Relaxed structures: Cmcm TiSi2(010) on Pm-3m Ca3BiN(100)

4 cells of TiSi2(010) on 2 of Ca3BiN(100), with [10-1] along [001]; the film is strained by −2.1% and −3.2% in the plane and +1.6% along its normal. The learned potential PET-MAD placed the film on the substrate, for up to three pairs of terminations. DFT then relaxed up to 6 Å on each side of the interface, with the rest of the substrate held and the rest of the film rigid, and the same atoms of each slab alone.

The interface (10 Bi, 30 Ca, 10 N, 32 Si and 16 Ti atoms), relaxed in r2SCAN+rVV10:
98
Lattice="0 4.8769 0 -9.7538 0 0 0 0 51.2" pbc="T T F"
N -2.409 2.435 6.634
Ca -0.311 2.439 6.639
Ca -2.958 4.874 6.567
Bi -9.688 4.876 8.81
Ca -2.73 2.436 8.931
Ca -7.141 2.438 9.075
Bi -4.941 4.874 9.121
Ca -0.027 2.438 11.32
Ca -7.326 0.001 11.416
Ca -2.431 0 11.377
N -7.326 2.437 11.377
N -2.426 2.437 11.434
Ca -4.856 2.437 11.486
Bi -4.877 0 13.834
Bi 0 0 13.834
Ca -7.315 2.438 13.834
Ca -2.438 2.438 13.834
Ca -7.315 0 16.272
Ca -2.438 0 16.272
N -7.315 2.438 16.272
Ca -4.877 2.438 16.272
N -2.438 2.438 16.272
Ca 0 2.438 16.272
Bi -4.877 0 18.71
Bi 0 0 18.71
Ca -7.315 2.438 18.71
Ca -2.438 2.438 18.71
Ca -7.315 0 21.149
Ca -2.438 0 21.149
N -7.315 2.438 21.149
Ca -4.877 2.438 21.149
N -2.438 2.438 21.149
Ca 0 2.438 21.149
Bi -4.877 0 23.587
Bi 0 0 23.587
Ca -7.315 2.438 23.587
Ca -2.438 2.438 23.587
Ca -9.752 2.436 25.93
N -7.312 2.435 25.997
Ca -7.308 4.874 25.982
Ca -2.447 4.874 26.048
Ca -4.876 2.435 26.094
N -2.433 2.435 26.092
Ca -7.513 2.432 28.346
Bi -0.007 4.871 28.279
Ca -2.182 2.434 28.446
Bi -4.926 4.872 28.463
Ca -7.628 4.868 30.613
Ca -4.909 2.435 30.681
N -7.23 2.422 30.932
Si -2.716 4.862 32
Ti -7.468 2.424 32.758
Ti -2.646 2.426 33.018
Ti -0.367 4.793 33.093
Ti -4.952 0.024 33.204
Si -7.537 4.863 33.498
Si -0.225 2.361 33.566
Si -5.052 2.456 33.687
Si -1.574 1.028 34.986
Si -3.703 3.783 35.045
Si -8.726 3.613 35.122
Si -6.345 1.194 35.178
Ti -8.782 1.169 35.817
Ti -6.284 3.639 35.837
Ti -3.897 1.287 35.876
Ti -1.385 3.523 35.869
Si -7.526 2.404 37.828
Si -7.528 4.842 37.841
Si -2.646 4.841 37.836
Si -0.214 4.824 37.831
Si -5.082 4.86 37.84
Si -5.087 2.424 37.858
Si -2.645 2.402 37.851
Si -0.209 2.383 37.85
Ti -6.305 1.184 39.859
Ti -1.428 1.184 39.859
Ti -8.744 3.622 39.859
Ti -3.867 3.622 39.859
Si -8.744 1.184 40.506
Si -3.867 1.184 40.506
Si -6.305 3.622 40.506
Si -1.428 3.622 40.506
Si -7.523 2.401 42.145
Si -2.646 2.401 42.145
Si -5.085 4.839 42.145
Si -0.207 4.839 42.145
Ti -5.083 2.4 42.671
Ti -0.206 2.4 42.671
Ti -7.522 4.839 42.671
Ti -2.645 4.839 42.671
Si -8.743 1.181 44.728
Si -6.301 1.179 44.723
Si -3.866 1.181 44.728
Si -1.424 1.179 44.723
Si -8.739 3.618 44.723
Si -6.304 3.62 44.728
Si -3.863 3.618 44.723
Si -1.428 3.62 44.728

The slab of Pm-3m Ca3BiN(100) alone (10 Bi, 30 Ca and 10 N atoms), relaxed in r2SCAN+rVV10:
50
Lattice="0 4.8769 0 -9.7538 0 0 0 0 38.4" pbc="T T F"
N -2.409 2.435 7.128
Ca -0.311 2.439 7.134
Ca -2.958 4.874 7.062
Bi -9.688 4.876 9.305
Ca -2.73 2.436 9.426
Ca -7.141 2.438 9.569
Bi -4.941 4.874 9.615
Ca -0.027 2.438 11.815
Ca -7.326 0.001 11.91
Ca -2.431 0 11.871
N -7.326 2.437 11.872
N -2.426 2.437 11.929
Ca -4.856 2.437 11.981
Bi -4.877 0 14.328
Bi 0 0 14.328
Ca -7.315 2.438 14.328
Ca -2.438 2.438 14.328
Ca -7.315 0 16.767
Ca -2.438 0 16.767
N -7.315 2.438 16.767
Ca -4.877 2.438 16.767
N -2.438 2.438 16.767
Ca 0 2.438 16.767
Bi -4.877 0 19.205
Bi 0 0 19.205
Ca -7.315 2.438 19.205
Ca -2.438 2.438 19.205
Ca -7.315 0 21.644
Ca -2.438 0 21.644
N -7.315 2.438 21.644
Ca -4.877 2.438 21.644
N -2.438 2.438 21.644
Ca 0 2.438 21.644
Bi -4.877 0 24.082
Bi 0 0 24.082
Ca -7.315 2.438 24.082
Ca -2.438 2.438 24.082
Ca -9.738 2.439 26.439
Ca -7.322 0.001 26.541
Ca -2.441 0.001 26.496
N -7.308 2.439 26.507
N -2.449 2.439 26.537
Ca -4.906 2.439 26.599
Bi -0.064 0.002 28.819
Ca -2.264 2.44 28.835
Ca -7.602 2.44 28.982
Bi -4.804 0.002 29.089
Ca -5.137 2.441 31.221
Ca -7.779 0.004 31.341
N -7.239 2.439 31.279

The strained slab of Cmcm TiSi2(010) alone (32 Si and 16 Ti atoms), relaxed in r2SCAN+rVV10:
48
Lattice="0 4.8769 0 -9.7538 0 0 0 0 25.6" pbc="T T F"
Si -7.515 4.838 6.798
Si -2.638 4.838 6.771
Ti -7.516 2.399 7.361
Ti -2.639 2.4 7.357
Ti -5.072 4.844 7.361
Ti -0.205 4.831 7.361
Si -5.077 2.405 7.947
Si -0.201 2.393 7.947
Si -6.441 1.038 9.278
Si -1.578 1.02 9.26
Si -8.591 3.76 9.279
Si -3.7 3.778 9.261
Ti -8.817 1.257 10.145
Ti -3.939 1.266 10.148
Ti -6.215 3.541 10.146
Ti -1.339 3.532 10.148
Si -7.516 2.399 12.13
Si -2.639 2.399 12.132
Si -7.516 4.837 12.135
Si -5.077 4.839 12.131
Si -2.639 4.837 12.136
Si -0.201 4.835 12.131
Si -5.077 2.401 12.163
Si -0.201 2.397 12.163
Ti -6.297 1.18 14.167
Ti -1.42 1.18 14.167
Ti -8.735 3.618 14.167
Ti -3.858 3.618 14.167
Si -8.735 1.18 14.814
Si -3.858 1.18 14.814
Si -6.296 3.618 14.814
Si -1.42 3.618 14.814
Si -7.514 2.397 16.453
Si -2.637 2.397 16.453
Si -5.076 4.835 16.453
Si -0.199 4.835 16.453
Ti -5.075 2.396 16.979
Ti -0.198 2.396 16.979
Ti -7.513 4.835 16.979
Ti -2.636 4.835 16.979
Si -8.734 1.177 19.035
Si -6.292 1.175 19.031
Si -3.857 1.177 19.035
Si -1.415 1.175 19.031
Si -8.731 3.614 19.031
Si -6.296 3.616 19.035
Si -3.854 3.614 19.031
Si -1.419 3.616 19.035

The interface (10 Bi, 30 Ca, 10 N, 32 Si and 16 Ti atoms), relaxed in r2SCAN+rVV10:
98
Lattice="0 4.8769 0 -9.7538 0 0 0 0 51.84" pbc="T T F"
Ca -2.958 4.874 6.591
N -2.409 2.435 6.657
Ca -0.311 2.439 6.663
Bi -9.688 4.876 8.834
Ca -2.73 2.436 8.955
Ca -7.141 2.438 9.098
Bi -4.941 4.874 9.145
Ca -0.027 2.438 11.344
Ca -7.326 0.001 11.439
Ca -2.431 0 11.4
N -7.326 2.437 11.401
Ca -4.856 2.437 11.51
N -2.426 2.437 11.458
Bi -4.877 0 13.857
Bi 0 0 13.857
Ca -7.315 2.438 13.857
Ca -2.438 2.438 13.857
Ca -7.315 0 16.296
Ca -2.438 0 16.296
N -7.315 2.438 16.296
Ca -4.877 2.438 16.296
N -2.438 2.438 16.296
Ca 0 2.438 16.296
Bi -4.877 0 18.734
Bi 0 0 18.734
Ca -7.315 2.438 18.734
Ca -2.438 2.438 18.734
Ca -7.315 0 21.173
Ca -2.438 0 21.173
N -7.315 2.438 21.173
Ca -4.877 2.438 21.173
N -2.438 2.438 21.173
Ca 0 2.438 21.173
Bi -4.877 0 23.611
Bi 0 0 23.611
Ca -7.315 2.438 23.611
Ca -2.438 2.438 23.611
Ca -7.315 0 26.038
Ca -2.457 0 26.041
Ca -9.751 2.439 25.956
N -7.314 2.439 26.035
Ca -4.894 2.439 26.127
N -2.45 2.439 26.09
Bi -0.051 0 28.274
Ca -7.536 2.439 28.426
Ca -2.24 2.439 28.414
Bi -4.886 0 28.565
Ca -7.902 0.001 30.759
N -7.354 2.44 30.846
Ca -5.036 2.438 30.787
Si -7.478 2.441 32.568
Si -2.616 2.439 33
Si -5.114 0 33.236
Si -0.145 0.003 33.308
Ti -0.188 2.442 33.849
Ti -7.494 0.001 33.88
Ti -2.623 0.001 33.851
Ti -5.035 2.438 33.917
Si -8.713 1.223 35.822
Si -6.282 1.22 35.845
Si -3.836 1.219 35.841
Si -1.4 1.226 35.829
Si -8.712 3.656 35.831
Si -6.281 3.657 35.839
Si -3.833 3.657 35.844
Si -1.397 3.659 35.825
Ti -5.058 0.002 37.869
Ti -0.18 0.001 37.856
Ti -7.499 2.439 37.885
Ti -2.616 2.441 37.874
Si -7.496 0.002 38.477
Si -2.619 0.002 38.477
Si -5.058 2.44 38.477
Si -0.181 2.44 38.477
Si -6.276 1.219 40.089
Si -1.399 1.219 40.089
Si -8.714 3.657 40.089
Si -3.837 3.657 40.089
Ti -8.713 1.218 40.681
Ti -3.836 1.218 40.681
Ti -6.275 3.656 40.681
Ti -1.398 3.656 40.681
Si -7.493 0 42.701
Si -5.055 0.001 42.691
Si -2.616 0 42.701
Si -0.178 0.001 42.691
Si -7.493 2.439 42.691
Si -5.055 2.438 42.701
Si -2.616 2.439 42.691
Si -0.178 2.438 42.701
Ti -6.279 1.217 44.667
Ti -1.402 1.217 44.667
Ti -8.717 3.656 44.667
Ti -3.84 3.656 44.667
Si -8.717 1.217 45.323
Si -3.84 1.217 45.323
Si -6.278 3.655 45.323
Si -1.401 3.655 45.323

The strained slab of Cmcm TiSi2(010) alone (32 Si and 16 Ti atoms), relaxed in r2SCAN+rVV10:
48
Lattice="0 4.8769 0 -9.7538 0 0 0 0 25.6" pbc="T T F"
Si -5.069 0 6.755
Si -0.192 0 6.755
Si -7.508 2.438 6.753
Si -2.631 2.438 6.753
Ti -7.508 0 7.412
Ti -2.631 0 7.412
Ti -5.07 2.439 7.412
Ti -0.193 2.439 7.412
Si -8.723 1.222 9.391
Si -6.285 1.221 9.379
Si -3.845 1.222 9.39
Si -1.408 1.221 9.379
Si -8.723 3.66 9.379
Si -6.285 3.66 9.39
Si -3.845 3.659 9.379
Si -1.408 3.661 9.391
Ti -5.066 0.001 11.398
Ti -0.189 0.001 11.399
Ti -7.504 2.439 11.399
Ti -2.627 2.439 11.399
Si -7.506 0.002 12.002
Si -2.629 0.002 12.002
Si -5.067 2.441 12.002
Si -0.19 2.441 12.002
Si -6.285 1.219 13.613
Si -1.408 1.219 13.613
Si -8.723 3.657 13.613
Si -3.846 3.657 13.613
Ti -8.723 1.218 14.205
Ti -3.846 1.218 14.205
Ti -6.284 3.656 14.205
Ti -1.407 3.656 14.205
Si -7.503 0 16.225
Si -5.064 0.001 16.215
Si -2.626 0 16.225
Si -0.187 0.001 16.215
Si -7.503 2.44 16.215
Si -5.064 2.439 16.225
Si -2.626 2.44 16.215
Si -0.187 2.439 16.225
Ti -6.288 1.217 18.192
Ti -1.411 1.217 18.192
Ti -8.726 3.656 18.192
Ti -3.849 3.656 18.192
Si -8.726 1.217 18.847
Si -3.849 1.217 18.847
Si -6.288 3.656 18.847
Si -1.411 3.656 18.847

The interface (10 Bi, 30 Ca, 10 N, 32 Si and 16 Ti atoms), relaxed in r2SCAN+rVV10:
98
Lattice="0 4.8769 0 -9.7538 0 0 0 0 51.2" pbc="T T F"
Bi -0.25 4.872 6.647
Ca -2.229 2.439 6.679
Ca -7.418 0 8.778
Ca -9.584 2.435 8.818
N -2.609 2.434 8.952
Ca -2.311 4.875 9.113
N -7.249 2.434 9.152
Ca -4.941 2.437 9.296
Ca -7.392 2.436 11.474
Ca -2.379 2.436 11.479
Bi -4.867 4.875 11.486
Bi -0.002 4.875 11.519
Ca -7.315 0 13.915
Ca -2.438 0 13.915
N -7.315 2.438 13.915
Ca -4.877 2.438 13.915
N -2.438 2.438 13.915
Ca 0 2.438 13.915
Bi -4.877 0 16.354
Bi 0 0 16.354
Ca -7.315 2.438 16.354
Ca -2.438 2.438 16.354
Ca -7.315 0 18.792
Ca -2.438 0 18.792
N -7.315 2.438 18.792
Ca -4.877 2.438 18.792
N -2.438 2.438 18.792
Ca 0 2.438 18.792
Bi -4.877 0 21.231
Bi 0 0 21.231
Ca -7.315 2.438 21.231
Ca -2.438 2.438 21.231
Ca -7.315 0 23.669
Ca -2.438 0 23.669
N -7.315 2.438 23.669
Ca -4.877 2.438 23.669
N -2.438 2.438 23.669
Ca 0 2.438 23.669
Bi -4.88 0.005 26.101
Bi -0.012 0.004 26.141
Ca -7.345 2.444 26.074
Ca -2.404 2.442 26.105
Ca -7.349 0.01 28.375
N -2.428 2.443 28.404
N -7.345 2.448 28.487
Ca -4.753 2.451 28.493
Ca -0.14 2.447 28.696
Ca -2.38 0.008 28.773
Ca -7.322 2.457 30.719
Bi -4.943 0.027 30.863
Si -9.566 0.005 31.511
Ti -2.267 0.038 32.848
Ti -9.652 2.434 32.906
Ti -4.784 2.454 32.973
Ti -7.281 4.867 32.988
Si -2.309 2.461 33.447
Si -7.25 2.446 33.6
Si -4.761 0.009 33.653
Si -0.988 3.838 34.817
Si -8.586 1.073 34.89
Si -3.543 1.289 35.123
Si -5.983 3.644 35.173
Ti -3.499 3.704 35.742
Ti -6.03 1.218 35.755
Ti -1.143 1.322 35.759
Ti -8.423 3.594 35.77
Si -9.653 0.021 37.74
Si -7.224 0.004 37.747
Si -2.322 0.042 37.742
Si -4.772 2.459 37.746
Si -4.771 0.022 37.768
Si -7.218 2.436 37.765
Si -9.654 2.459 37.751
Si -2.331 2.487 37.758
Ti -8.432 1.241 39.764
Ti -3.555 1.241 39.764
Ti -5.993 3.679 39.764
Ti -1.116 3.679 39.764
Si -5.993 1.24 40.412
Si -1.116 1.24 40.412
Si -8.432 3.679 40.412
Si -3.555 3.679 40.412
Si -7.211 0.019 42.05
Si -2.334 0.019 42.05
Si -9.649 2.458 42.05
Si -4.772 2.458 42.05
Ti -9.648 0.018 42.577
Ti -4.771 0.018 42.577
Ti -7.21 2.457 42.577
Ti -2.333 2.457 42.577
Si -8.427 1.236 44.628
Si -5.992 1.238 44.633
Si -3.55 1.236 44.628
Si -1.115 1.238 44.633
Si -8.431 3.677 44.633
Si -5.989 3.675 44.628
Si -3.554 3.677 44.633
Si -1.112 3.675 44.628

The slab of Pm-3m Ca3BiN(100) alone (10 Bi, 30 Ca and 10 N atoms), relaxed in r2SCAN+rVV10:
50
Lattice="0 4.8769 0 -9.7538 0 0 0 0 38.4" pbc="T T F"
Ca -2.229 2.439 7.084
Bi -0.25 4.872 7.052
Ca -7.418 0 9.183
Ca -9.584 2.435 9.223
N -2.609 2.434 9.357
Ca -2.311 4.875 9.517
N -7.249 2.434 9.556
Ca -4.941 2.437 9.701
Ca -7.392 2.436 11.879
Ca -2.379 2.436 11.884
Bi -4.867 4.875 11.891
Bi -0.002 4.875 11.924
Ca -7.315 0 14.32
Ca -2.438 0 14.32
N -7.315 2.438 14.32
Ca -4.877 2.438 14.32
N -2.438 2.438 14.32
Ca 0 2.438 14.32
Bi -4.877 0 16.759
Bi 0 0 16.759
Ca -7.315 2.438 16.759
Ca -2.438 2.438 16.759
Ca -7.315 0 19.197
Ca -2.438 0 19.197
N -7.315 2.438 19.197
Ca -4.877 2.438 19.197
N -2.438 2.438 19.197
Ca 0 2.438 19.197
Bi -4.877 0 21.636
Bi 0 0 21.636
Ca -7.315 2.438 21.636
Ca -2.438 2.438 21.636
Ca -7.315 0 24.074
Ca -2.438 0 24.074
N -7.315 2.438 24.074
Ca -4.877 2.438 24.074
N -2.438 2.438 24.074
Ca 0 2.438 24.074
Bi -9.741 0.001 26.523
Bi -4.881 0.001 26.495
Ca -7.254 2.439 26.5
Ca -2.517 2.439 26.506
Ca -0.056 2.439 28.709
N -2.364 2.439 28.822
Ca -7.181 0.001 28.881
N -7.477 2.439 29.069
Ca -2.555 0.001 29.154
Ca -4.696 2.44 29.179
Bi -5.092 0.001 31.343
Ca -7.056 2.44 31.339
